Relaxed structures from a DFT study of SiH4 adsorbed on Si-terminated CoSi2(111)

They can include metastable forms and reference structures, such as a clean host or a free molecule. Learned potentials proposed many of the starting structures, and made any amorphous part.

A slab (Co36H4Si73), relaxed in rev-vdW-DF2 with the first 54 atoms held:
113
Lattice="11.3475 0 0 -5.6737 9.8272 0 0 0 30" pbc="T T F"
Si 0 2.184 6
Si 3.783 2.184 6
Si 7.565 2.184 6
Si -1.891 5.46 6
Si 1.891 5.46 6
Si 5.674 5.46 6
Si -3.782 8.735 6
Si 0 8.735 6
Si 3.783 8.735 6
Co 1.891 1.092 6.772
Co 5.674 1.092 6.772
Co 9.456 1.092 6.772
Co 0 4.368 6.772
Co 3.783 4.368 6.772
Co 7.565 4.368 6.772
Co -1.891 7.643 6.772
Co 1.891 7.643 6.772
Co 5.674 7.643 6.772
Si 0 0 7.544
Si 3.783 0 7.544
Si 7.565 0 7.544
Si -1.891 3.276 7.544
Si 1.891 3.276 7.544
Si 5.674 3.276 7.544
Si -3.783 6.552 7.544
Si 0 6.552 7.544
Si 3.783 6.552 7.544
Si 1.891 1.092 9.088
Si 5.674 1.092 9.088
Si 9.456 1.092 9.088
Si 0 4.368 9.088
Si 3.783 4.368 9.088
Si 7.565 4.368 9.088
Si -1.891 7.643 9.088
Si 1.891 7.643 9.088
Si 5.674 7.643 9.088
Co 0 0 9.861
Co 3.783 0 9.861
Co 7.565 0 9.861
Co -1.891 3.276 9.861
Co 1.891 3.276 9.861
Co 5.674 3.276 9.861
Co -3.783 6.552 9.861
Co 0 6.552 9.861
Co 3.783 6.552 9.861
Si 0 2.184 10.633
Si 3.783 2.184 10.633
Si 7.565 2.184 10.633
Si -1.891 5.46 10.633
Si 1.891 5.46 10.633
Si 5.674 5.46 10.633
Si -3.782 8.735 10.633
Si 0 8.735 10.633
Si 3.783 8.735 10.633
Si -1.856 3.256 12.193
Si 1.927 3.256 12.193
Si 5.711 3.256 12.193
Si -3.746 6.529 12.193
Si 0.036 6.53 12.193
Si 3.819 6.53 12.193
Si -5.638 9.806 12.193
Si -1.855 9.806 12.193
Si 1.927 9.806 12.193
Co 0.031 2.166 12.936
Co 3.817 2.166 12.936
Co 7.598 2.165 12.938
Co -1.858 5.44 12.938
Co 1.924 5.441 12.938
Co 5.707 5.44 12.939
Co -3.75 8.714 12.936
Co 0.033 8.716 12.938
Co 3.815 8.716 12.938
Si 1.919 1.076 13.704
Si 5.702 1.076 13.714
Si 9.484 1.076 13.714
Si 0.028 4.352 13.714
Si 3.81 4.352 13.714
Si 7.593 4.351 13.716
Si -1.863 7.627 13.714
Si 1.919 7.627 13.714
Si 5.701 7.627 13.714
Si 0.028 2.168 15.254
Si 3.813 2.168 15.255
Si 7.594 2.167 15.257
Si -1.863 5.442 15.257
Si 1.92 5.443 15.256
Si 5.703 5.442 15.257
Si -3.753 8.716 15.255
Si 0.03 8.718 15.256
Si 3.811 8.718 15.256
Co 1.919 1.076 15.999
Co 5.702 1.076 16.017
Co 9.484 1.076 16.017
Co 0.027 4.352 16.017
Co 3.81 4.352 16.017
Co 7.593 4.351 16.019
Co -1.864 7.627 16.017
Co 1.919 7.627 16.018
Co 5.701 7.627 16.017
Si -1.868 3.262 16.7
Si 1.913 3.261 16.689
Si 5.695 3.262 16.7
Si -3.76 6.539 16.7
Si 0.022 6.539 16.698
Si 3.804 6.539 16.698
Si -5.65 9.815 16.689
Si -1.87 9.815 16.688
Si 1.913 9.814 16.698
H 3.167 1.749 19.64
H -3.742 9.477 19.64
H 0.731 1.769 19.653
Si 1.946 1.055 20.143
H 1.953 1.05 21.634

A slab (Co36H4Si73), relaxed in rev-vdW-DF2 with the first 54 atoms held:
113
Lattice="11.3475 0 0 -5.6737 9.8272 0 0 0 30" pbc="T T F"
Si 0 2.184 6
Si 3.783 2.184 6
Si 7.565 2.184 6
Si -1.891 5.46 6
Si 1.891 5.46 6
Si 5.674 5.46 6
Si -3.782 8.735 6
Si 0 8.735 6
Si 3.783 8.735 6
Co 1.891 1.092 6.772
Co 5.674 1.092 6.772
Co 9.456 1.092 6.772
Co 0 4.368 6.772
Co 3.783 4.368 6.772
Co 7.565 4.368 6.772
Co -1.891 7.643 6.772
Co 1.891 7.643 6.772
Co 5.674 7.643 6.772
Si 0 0 7.544
Si 3.783 0 7.544
Si 7.565 0 7.544
Si -1.891 3.276 7.544
Si 1.891 3.276 7.544
Si 5.674 3.276 7.544
Si -3.783 6.552 7.544
Si 0 6.552 7.544
Si 3.783 6.552 7.544
Si 1.891 1.092 9.088
Si 5.674 1.092 9.088
Si 9.456 1.092 9.088
Si 0 4.368 9.088
Si 3.783 4.368 9.088
Si 7.565 4.368 9.088
Si -1.891 7.643 9.088
Si 1.891 7.643 9.088
Si 5.674 7.643 9.088
Co 0 0 9.861
Co 3.783 0 9.861
Co 7.565 0 9.861
Co -1.891 3.276 9.861
Co 1.891 3.276 9.861
Co 5.674 3.276 9.861
Co -3.783 6.552 9.861
Co 0 6.552 9.861
Co 3.783 6.552 9.861
Si 0 2.184 10.633
Si 3.783 2.184 10.633
Si 7.565 2.184 10.633
Si -1.891 5.46 10.633
Si 1.891 5.46 10.633
Si 5.674 5.46 10.633
Si -3.782 8.735 10.633
Si 0 8.735 10.633
Si 3.783 8.735 10.633
Si -1.856 3.254 12.193
Si 1.928 3.255 12.193
Si 5.71 3.255 12.193
Si -3.748 6.531 12.193
Si 0.036 6.531 12.193
Si 3.82 6.531 12.193
Si -5.638 9.805 12.193
Si -1.855 9.806 12.193
Si 1.927 9.806 12.194
Co 0.033 2.163 12.936
Co 3.816 2.164 12.938
Co 7.597 2.164 12.938
Co -1.86 5.441 12.936
Co 1.926 5.442 12.936
Co 5.707 5.441 12.938
Co -3.75 8.716 12.939
Co 0.033 8.717 12.938
Co 3.815 8.716 12.939
Si 1.919 1.075 13.714
Si 5.701 1.076 13.714
Si 9.483 1.076 13.714
Si 0.028 4.351 13.704
Si 3.81 4.351 13.714
Si 7.592 4.351 13.714
Si -1.864 7.628 13.714
Si 1.919 7.628 13.714
Si 5.701 7.627 13.716
Si 0.029 2.165 15.255
Si 3.812 2.167 15.256
Si 7.593 2.167 15.256
Si -1.864 5.444 15.254
Si 1.922 5.444 15.255
Si 5.703 5.443 15.257
Si -3.754 8.718 15.257
Si 0.029 8.719 15.256
Si 3.812 8.718 15.257
Co 1.918 1.076 16.017
Co 5.701 1.076 16.018
Co 9.483 1.075 16.017
Co 0.027 4.352 15.999
Co 3.81 4.352 16.017
Co 7.592 4.352 16.017
Co -1.865 7.627 16.017
Co 1.919 7.628 16.017
Co 5.701 7.627 16.019
Si -1.868 3.264 16.689
Si 1.911 3.264 16.689
Si 5.695 3.263 16.698
Si -3.76 6.538 16.7
Si 0.022 6.537 16.689
Si 3.803 6.538 16.7
Si -5.652 9.815 16.7
Si -1.869 9.814 16.698
Si 1.913 9.814 16.698
H 0.015 2.93 19.641
H -1.191 5.047 19.644
H 1.244 5.034 19.656
Si 0.02 4.335 20.145
H 0.013 4.328 21.637

A slab (Co36H4Si73), relaxed in rev-vdW-DF2 with the first 54 atoms held:
113
Lattice="11.3475 0 0 -5.6737 9.8272 0 0 0 30" pbc="T T F"
Si 0 2.184 6
Si 3.783 2.184 6
Si 7.565 2.184 6
Si -1.891 5.46 6
Si 1.891 5.46 6
Si 5.674 5.46 6
Si -3.782 8.735 6
Si 0 8.735 6
Si 3.783 8.735 6
Co 1.891 1.092 6.772
Co 5.674 1.092 6.772
Co 9.456 1.092 6.772
Co 0 4.368 6.772
Co 3.783 4.368 6.772
Co 7.565 4.368 6.772
Co -1.891 7.643 6.772
Co 1.891 7.643 6.772
Co 5.674 7.643 6.772
Si 0 0 7.544
Si 3.783 0 7.544
Si 7.565 0 7.544
Si -1.891 3.276 7.544
Si 1.891 3.276 7.544
Si 5.674 3.276 7.544
Si -3.783 6.552 7.544
Si 0 6.552 7.544
Si 3.783 6.552 7.544
Si 1.891 1.092 9.088
Si 5.674 1.092 9.088
Si 9.456 1.092 9.088
Si 0 4.368 9.088
Si 3.783 4.368 9.088
Si 7.565 4.368 9.088
Si -1.891 7.643 9.088
Si 1.891 7.643 9.088
Si 5.674 7.643 9.088
Co 0 0 9.861
Co 3.783 0 9.861
Co 7.565 0 9.861
Co -1.891 3.276 9.861
Co 1.891 3.276 9.861
Co 5.674 3.276 9.861
Co -3.783 6.552 9.861
Co 0 6.552 9.861
Co 3.783 6.552 9.861
Si 0 2.184 10.633
Si 3.783 2.184 10.633
Si 7.565 2.184 10.633
Si -1.891 5.46 10.633
Si 1.891 5.46 10.633
Si 5.674 5.46 10.633
Si -3.782 8.735 10.633
Si 0 8.735 10.633
Si 3.783 8.735 10.633
Si -1.855 3.255 12.193
Si 1.927 3.254 12.193
Si 5.711 3.255 12.193
Si -3.745 6.531 12.193
Si 0.035 6.531 12.193
Si 3.819 6.531 12.193
Si -5.637 9.806 12.194
Si -1.855 9.805 12.193
Si 1.928 9.806 12.193
Co 0.033 2.164 12.938
Co 3.816 2.162 12.936
Co 7.599 2.164 12.938
Co -1.858 5.441 12.938
Co 1.923 5.441 12.936
Co 5.709 5.442 12.936
Co -3.749 8.716 12.939
Co 0.033 8.716 12.938
Co 3.816 8.716 12.938
Si 1.919 1.076 13.714
Si 5.702 1.075 13.713
Si 9.484 1.076 13.714
Si 0.028 4.351 13.713
Si 3.811 4.351 13.704
Si 7.594 4.351 13.713
Si -1.863 7.627 13.715
Si 1.919 7.628 13.714
Si 5.702 7.628 13.714
Si 0.029 2.166 15.256
Si 3.812 2.165 15.254
Si 7.595 2.166 15.256
Si -1.861 5.443 15.257
Si 1.919 5.443 15.254
Si 5.705 5.443 15.255
Si -3.752 8.718 15.257
Si 0.029 8.718 15.257
Si 3.812 8.719 15.256
Co 1.919 1.075 16.017
Co 5.702 1.075 16.016
Co 9.484 1.076 16.017
Co 0.028 4.352 16.016
Co 3.811 4.351 15.999
Co 7.593 4.352 16.016
Co -1.863 7.627 16.019
Co 1.919 7.627 16.017
Co 5.702 7.627 16.017
Si -1.869 3.263 16.697
Si 1.915 3.264 16.688
Si 5.695 3.264 16.688
Si -3.76 6.538 16.699
Si 0.023 6.538 16.7
Si 3.805 6.536 16.689
Si -5.651 9.814 16.697
Si -1.868 9.815 16.7
Si 1.914 9.814 16.697
H 3.825 2.91 19.634
H 2.594 5.012 19.649
H 5.03 5.027 19.651
Si 3.816 4.312 20.143
H 3.815 4.3 21.634

A slab (Co36H4Si73), relaxed in rev-vdW-DF2 with the first 54 atoms held:
113
Lattice="11.3475 0 0 -5.6737 9.8272 0 0 0 30" pbc="T T F"
Si 0 2.184 6
Si 3.783 2.184 6
Si 7.565 2.184 6
Si -1.891 5.46 6
Si 1.891 5.46 6
Si 5.674 5.46 6
Si -3.782 8.735 6
Si 0 8.735 6
Si 3.783 8.735 6
Co 1.891 1.092 6.772
Co 5.674 1.092 6.772
Co 9.456 1.092 6.772
Co 0 4.368 6.772
Co 3.783 4.368 6.772
Co 7.565 4.368 6.772
Co -1.891 7.643 6.772
Co 1.891 7.643 6.772
Co 5.674 7.643 6.772
Si 0 0 7.544
Si 3.783 0 7.544
Si 7.565 0 7.544
Si -1.891 3.276 7.544
Si 1.891 3.276 7.544
Si 5.674 3.276 7.544
Si -3.783 6.552 7.544
Si 0 6.552 7.544
Si 3.783 6.552 7.544
Si 1.891 1.092 9.088
Si 5.674 1.092 9.088
Si 9.456 1.092 9.088
Si 0 4.368 9.088
Si 3.783 4.368 9.088
Si 7.565 4.368 9.088
Si -1.891 7.643 9.088
Si 1.891 7.643 9.088
Si 5.674 7.643 9.088
Co 0 0 9.861
Co 3.783 0 9.861
Co 7.565 0 9.861
Co -1.891 3.276 9.861
Co 1.891 3.276 9.861
Co 5.674 3.276 9.861
Co -3.783 6.552 9.861
Co 0 6.552 9.861
Co 3.783 6.552 9.861
Si 0 2.184 10.633
Si 3.783 2.184 10.633
Si 7.565 2.184 10.633
Si -1.891 5.46 10.633
Si 1.891 5.46 10.633
Si 5.674 5.46 10.633
Si -3.782 8.735 10.633
Si 0 8.735 10.633
Si 3.783 8.735 10.633
Si -1.855 3.255 12.194
Si 1.927 3.253 12.193
Si 5.71 3.255 12.193
Si -3.746 6.531 12.193
Si 0.036 6.53 12.193
Si 3.819 6.53 12.193
Si -5.636 9.807 12.193
Si -1.856 9.807 12.193
Si 1.927 9.807 12.193
Co 0.033 2.165 12.939
Co 3.815 2.165 12.938
Co 7.598 2.165 12.938
Co -1.859 5.44 12.938
Co 1.924 5.438 12.936
Co 5.707 5.44 12.938
Co -3.749 8.716 12.938
Co 0.031 8.717 12.936
Co 3.817 8.717 12.936
Si 1.919 1.076 13.716
Si 5.702 1.076 13.714
Si 9.484 1.076 13.714
Si 0.027 4.351 13.714
Si 3.811 4.351 13.714
Si 7.593 4.352 13.714
Si -1.864 7.627 13.714
Si 1.919 7.627 13.704
Si 5.702 7.627 13.714
Si 0.029 2.167 15.257
Si 3.811 2.167 15.257
Si 7.594 2.168 15.256
Si -1.863 5.442 15.256
Si 1.92 5.441 15.255
Si 5.703 5.442 15.256
Si -3.753 8.719 15.257
Si 0.028 8.719 15.254
Si 3.813 8.72 15.255
Co 1.919 1.076 16.019
Co 5.701 1.076 16.017
Co 9.484 1.076 16.017
Co 0.027 4.351 16.017
Co 3.81 4.351 16.017
Co 7.592 4.352 16.017
Co -1.864 7.628 16.017
Co 1.919 7.628 15.999
Co 5.701 7.628 16.017
Si -1.87 3.263 16.698
Si 1.913 3.264 16.7
Si 5.696 3.263 16.698
Si -3.761 6.539 16.698
Si 0.024 6.54 16.689
Si 3.803 6.54 16.689
Si -5.652 9.814 16.7
Si -1.869 9.814 16.7
Si 1.913 9.813 16.689
H 1.926 6.222 19.645
H 0.721 8.338 19.646
H 3.157 8.324 19.643
Si 1.935 7.628 20.143
H 1.938 7.629 21.634

A slab (Co36H4Si73), relaxed in rev-vdW-DF2 with the first 54 atoms held:
113
Lattice="11.3475 0 0 -5.6737 9.8272 0 0 0 30" pbc="T T F"
Si 0 2.184 6
Si 3.783 2.184 6
Si 7.565 2.184 6
Si -1.891 5.46 6
Si 1.891 5.46 6
Si 5.674 5.46 6
Si -3.782 8.735 6
Si 0 8.735 6
Si 3.783 8.735 6
Co 1.891 1.092 6.772
Co 5.674 1.092 6.772
Co 9.456 1.092 6.772
Co 0 4.368 6.772
Co 3.783 4.368 6.772
Co 7.565 4.368 6.772
Co -1.891 7.643 6.772
Co 1.891 7.643 6.772
Co 5.674 7.643 6.772
Si 0 0 7.544
Si 3.783 0 7.544
Si 7.565 0 7.544
Si -1.891 3.276 7.544
Si 1.891 3.276 7.544
Si 5.674 3.276 7.544
Si -3.783 6.552 7.544
Si 0 6.552 7.544
Si 3.783 6.552 7.544
Si 1.891 1.092 9.088
Si 5.674 1.092 9.088
Si 9.456 1.092 9.088
Si 0 4.368 9.088
Si 3.783 4.368 9.088
Si 7.565 4.368 9.088
Si -1.891 7.643 9.088
Si 1.891 7.643 9.088
Si 5.674 7.643 9.088
Co 0 0 9.861
Co 3.783 0 9.861
Co 7.565 0 9.861
Co -1.891 3.276 9.861
Co 1.891 3.276 9.861
Co 5.674 3.276 9.861
Co -3.783 6.552 9.861
Co 0 6.552 9.861
Co 3.783 6.552 9.861
Si 0 2.184 10.633
Si 3.783 2.184 10.633
Si 7.565 2.184 10.633
Si -1.891 5.46 10.633
Si 1.891 5.46 10.633
Si 5.674 5.46 10.633
Si -3.782 8.735 10.633
Si 0 8.735 10.633
Si 3.783 8.735 10.633
Si -1.856 3.255 12.193
Si 1.927 3.255 12.194
Si 5.709 3.254 12.193
Si -3.746 6.531 12.193
Si 0.036 6.531 12.193
Si 3.818 6.53 12.193
Si -5.638 9.807 12.193
Si -1.854 9.807 12.193
Si 1.926 9.807 12.193
Co 0.033 2.166 12.938
Co 3.815 2.165 12.939
Co 7.597 2.165 12.938
Co -1.859 5.441 12.938
Co 1.923 5.441 12.938
Co 5.706 5.439 12.936
Co -3.748 8.718 12.936
Co 0.033 8.717 12.939
Co 3.813 8.718 12.936
Si 1.918 1.077 13.714
Si 5.701 1.076 13.716
Si 9.483 1.077 13.713
Si 0.027 4.352 13.714
Si 3.809 4.352 13.714
Si 7.593 4.352 13.714
Si -1.864 7.628 13.714
Si 1.918 7.628 13.714
Si 5.701 7.628 13.704
Si 0.028 2.168 15.256
Si 3.811 2.167 15.257
Si 7.593 2.167 15.257
Si -1.862 5.443 15.256
Si 1.919 5.443 15.256
Si 5.702 5.441 15.255
Si -3.752 8.72 15.255
Si 0.028 8.72 15.257
Si 3.809 8.72 15.254
Co 1.918 1.077 16.017
Co 5.7 1.077 16.019
Co 9.483 1.077 16.017
Co 0.027 4.352 16.017
Co 3.809 4.352 16.017
Co 7.592 4.352 16.017
Co -1.864 7.628 16.017
Co 1.918 7.628 16.017
Co 5.701 7.628 15.999
Si -1.87 3.264 16.698
Si 1.912 3.264 16.698
Si 5.695 3.264 16.7
Si -3.762 6.54 16.688
Si 0.021 6.539 16.698
Si 3.806 6.54 16.69
Si -5.652 9.813 16.689
Si -1.871 9.814 16.7
Si 1.913 9.815 16.7
H -4.379 8.359 19.625
H 5.752 6.248 19.661
H 4.532 8.356 19.655
Si 5.757 7.659 20.145
H 5.775 7.674 21.636

A slab (Co36H4Si73), relaxed in rev-vdW-DF2 with the first 54 atoms held:
113
Lattice="11.3475 0 0 -5.6737 9.8272 0 0 0 30" pbc="T T F"
Si 0 2.184 6
Si 3.783 2.184 6
Si 7.565 2.184 6
Si -1.891 5.46 6
Si 1.891 5.46 6
Si 5.674 5.46 6
Si -3.782 8.735 6
Si 0 8.735 6
Si 3.783 8.735 6
Co 1.891 1.092 6.772
Co 5.674 1.092 6.772
Co 9.456 1.092 6.772
Co 0 4.368 6.772
Co 3.783 4.368 6.772
Co 7.565 4.368 6.772
Co -1.891 7.643 6.772
Co 1.891 7.643 6.772
Co 5.674 7.643 6.772
Si 0 0 7.544
Si 3.783 0 7.544
Si 7.565 0 7.544
Si -1.891 3.276 7.544
Si 1.891 3.276 7.544
Si 5.674 3.276 7.544
Si -3.783 6.552 7.544
Si 0 6.552 7.544
Si 3.783 6.552 7.544
Si 1.891 1.092 9.088
Si 5.674 1.092 9.088
Si 9.456 1.092 9.088
Si 0 4.368 9.088
Si 3.783 4.368 9.088
Si 7.565 4.368 9.088
Si -1.891 7.643 9.088
Si 1.891 7.643 9.088
Si 5.674 7.643 9.088
Co 0 0 9.861
Co 3.783 0 9.861
Co 7.565 0 9.861
Co -1.891 3.276 9.861
Co 1.891 3.276 9.861
Co 5.674 3.276 9.861
Co -3.783 6.552 9.861
Co 0 6.552 9.861
Co 3.783 6.552 9.861
Si 0 2.184 10.633
Si 3.783 2.184 10.633
Si 7.565 2.184 10.633
Si -1.891 5.46 10.633
Si 1.891 5.46 10.633
Si 5.674 5.46 10.633
Si -3.782 8.735 10.633
Si 0 8.735 10.633
Si 3.783 8.735 10.633
Si -1.847 3.247 12.199
Si 5.679 3.245 12.198
Si 1.916 3.256 12.184
Si 0.024 6.535 12.185
Si 3.811 6.537 12.184
Si -3.756 6.559 12.196
Si -5.646 9.816 12.187
Si -1.866 9.813 12.186
Si 1.917 9.814 12.185
Co 7.589 2.167 12.93
Co -1.869 5.443 12.923
Co 1.917 5.446 12.924
Co 5.7 5.443 12.923
Co 0.023 8.722 12.925
Co 3.807 8.723 12.925
Co 0.05 2.155 12.976
Co 3.777 2.152 12.977
Co -3.76 8.756 12.969
Si 5.692 1.079 13.712
Si 9.477 1.079 13.713
Si 0.02 4.359 13.701
Si 3.802 4.357 13.701
Si 7.584 4.354 13.703
Si -1.872 7.633 13.702
Si 1.91 7.637 13.693
Si 5.693 7.632 13.701
Si 1.909 1.08 13.82
Si 7.582 2.167 15.245
Si -1.872 5.446 15.237
Si 5.688 5.444 15.236
Si 1.908 5.496 15.214
Si 0.034 8.714 15.225
Si 3.781 8.714 15.226
Si 0.044 2.159 15.298
Si 3.769 2.158 15.303
Si -3.766 8.746 15.286
Co 5.686 1.084 16.013
Co 9.476 1.085 16.016
Co 0.023 4.359 15.996
Co 3.79 4.358 15.996
Co 7.581 4.355 16.008
Co -1.875 7.63 15.995
Co 1.905 7.644 16.005
Co 5.689 7.628 15.994
Co 1.903 1.043 16.393
Si -1.885 3.278 16.681
Si 5.689 3.277 16.676
Si 1.905 3.408 16.689
Si -3.771 6.531 16.673
Si 0.013 6.548 16.69
Si 3.794 6.546 16.687
Si -1.79 9.759 16.696
Si 1.903 9.824 16.7
Si 5.595 9.754 16.694
H 1.868 2.011 17.644
Si 1.905 0.294 18.691
H -3.742 8.631 18.835
H 0.702 0.812 19.428
H 3.084 0.859 19.433
